Relaxed structures from a DFT study of gaseous InF(OH); name: fluoro(hydroxo)indium

They can include metastable forms and fragments. An ion may have rearranged or come apart. Learned potentials proposed many of the starting structures.

The neutral form of InF(OH) (1 F, 1 H, 1 In and 1 O atoms, doublet), relaxed in ωB97X-D3(BJ):
4
pbc="F F F"
In -0.451 -0.791 0.127
F 1.056 -2.017 0.393
O 0.074 1.111 -0.196
H -0.679 1.697 -0.324

The cation of InF(OH) (1 F, 1 H, 1 In and 1 O atoms, charge +1, singlet), relaxed in ωB97X-D3(BJ):
4
pbc="F F F"
In 0.165 0.497 -0.317
F 0.449 2.141 -1.117
O 0.027 -1.247 0.373
H -0.641 -1.391 1.061

The anion of InF(OH) (1 F, 1 H, 1 In and 1 O atoms, charge -1, singlet), relaxed in ωB97X-D3(BJ):
4
pbc="F F F"
In -0.014 -1.106 -0.755
F -0.653 -1.056 1.247
O 0.446 0.943 -0.694
H 0.221 1.219 0.202
